Relaxed structures: Co4ZnGa3

Films of Co4ZnGa3 with (10-10) faces were cut to different thicknesses. Each has the bulk's composition, and bare surfaces. Indices refer to the conventional cell of the ordered crystal (R-3m). On the cubic axes of the simpler crystal in which Zn and Ga aren't told apart, (10-10) is of the type {211}. The in-plane lattice was held at the bulk's, and all atoms relaxed.

The (10-10) surface of Co4ZnGa3 (R-3m), 3.5 Å film, spin-polarized, relaxed in PBEsol:
24
Lattice="4.0075 0 0 0 19.6444 0 0 0 15.3137" pbc="T T F"
Zn 2.004 13.778 5.625
Ga 2.004 7.493 6.016
Ga 2.004 19.081 5.988
Ga 2.004 2.835 6.487
Co 2.004 9.899 6.568
Ga 0 11.33 6.743
Co 2.004 5.215 6.978
Co 0 8.92 7.267
Co 0 13.821 7.348
Co 2.004 12.314 7.429
Co 2.004 15.114 7.541
Zn 0 6.548 7.657
Ga 0 16.37 7.657
Co 2.004 17.626 7.773
Co 2.004 0.782 7.884
Co 0 4.176 8.047
Co 0 18.919 7.965
Co 2.004 7.881 8.336
Ga 0 1.767 8.571
Co 2.004 3.197 8.745
Ga 2.004 10.261 8.827
Ga 2.004 5.604 9.298
Ga 2.004 13.66 9.326
Zn 2.004 18.962 9.689

The (10-10) surface of Co4ZnGa3 (R-3m), 3.5 Å film, spin-polarized, relaxed in r2SCAN (doubtful):
24
Lattice="4.015 0 0 0 19.6824 0 0 0 15.3137" pbc="T T F"
Zn 2.008 14.203 5.396
Ga 2.008 7.499 5.978
Ga 2.008 19.545 6.077
Co 2.008 9.944 6.388
Ga 0 11.363 6.443
Ga 2.008 2.655 6.652
Co 2.008 5.161 6.981
Co 2.008 12.452 7.028
Co 0 13.854 7.093
Co 0 8.975 7.282
Co 2.008 15.062 7.635
Zn 0 6.561 7.657
Ga 0 16.402 7.657
Co 2.008 17.742 7.679
Co 0 4.147 8.032
Co 0 18.95 8.221
Co 2.008 0.67 8.286
Co 2.008 7.961 8.333
Ga 2.008 10.467 8.661
Ga 0 1.759 8.871
Co 2.008 3.177 8.926
Ga 2.008 13.259 9.237
Ga 2.008 5.622 9.336
Zn 2.008 18.601 9.918

The (10-10) surface of Co4ZnGa3 (R-3m), 4.6 Å film, spin-polarized, relaxed in PBEsol:
32
Lattice="4.0075 0 0 0 19.6444 0 0 0 16.4706" pbc="T T F"
Ga 0 15.326 5.758
Ga 0 0.964 6.182
Ga 2.004 8.644 6.352
Ga 2.004 2.91 6.522
Zn 2.004 13.268 6.521
Ga 2.004 17.954 6.712
Co 2.004 15.633 6.881
Zn 0 6.518 6.979
Co 2.004 0.599 7.193
Ga 0 11.436 7.408
Co 0 8.98 7.486
Co 0 3.904 7.562
Co 2.004 5.013 7.835
Co 0 13.915 7.751
Co 0 16.473 7.922
Co 0 18.88 8.061
Co 2.004 7.312 8.409
Co 2.004 9.719 8.548
Co 0 1.535 8.635
Co 2.004 12.278 8.72
Co 2.004 2.644 8.909
Co 2.004 17.212 8.984
Ga 2.004 14.757 9.063
Co 0 5.949 9.278
Zn 2.004 0.03 9.492
Co 0 10.559 9.59
Ga 0 8.238 9.759
Ga 0 3.638 9.949
Zn 0 12.925 9.95
Ga 0 17.548 10.119
Ga 2.004 5.584 10.288
Ga 2.004 10.867 10.713

The (10-10) surface of Co4ZnGa3 (R-3m), 5.8 Å film, spin-polarized, relaxed in PBEsol:
40
Lattice="4.0075 0 0 0 19.6444 0 0 0 17.6275" pbc="T T F"
Zn 2.004 13.044 6.411
Ga 2.004 3.241 6.46
Ga 2.004 8.079 6.541
Ga 2.004 18.029 6.506
Co 2.004 0.797 6.637
Co 2.004 10.474 6.639
Co 2.004 15.496 6.634
Co 2.004 5.605 6.668
Ga 0 11.532 7.497
Co 0 14.013 7.535
Ga 0 1.647 7.599
Co 0 4.142 7.64
Zn 0 6.598 7.614
Co 0 9.078 7.641
Ga 0 16.435 7.552
Co 0 18.852 7.612
Co 2.004 12.262 8.741
Zn 2.004 0 8.814
Co 2.004 2.475 8.805
Ga 2.004 4.947 8.845
Ga 2.004 9.822 8.814
Ga 2.004 14.698 8.783
Co 2.004 17.17 8.822
Co 2.004 7.383 8.887
Co 0 0.792 10.015
Co 0 10.566 9.987
Zn 0 13.046 10.014
Co 0 15.503 9.988
Ga 0 17.998 10.029
Ga 0 3.21 10.076
Co 0 5.631 10.092
Ga 0 8.113 10.131
Co 2.004 4.149 10.993
Co 2.004 9.17 10.989
Co 2.004 14.039 10.96
Co 2.004 18.847 10.991
Ga 2.004 1.615 11.122
Ga 2.004 11.565 11.087
Zn 2.004 6.601 11.217
Ga 2.004 16.404 11.168
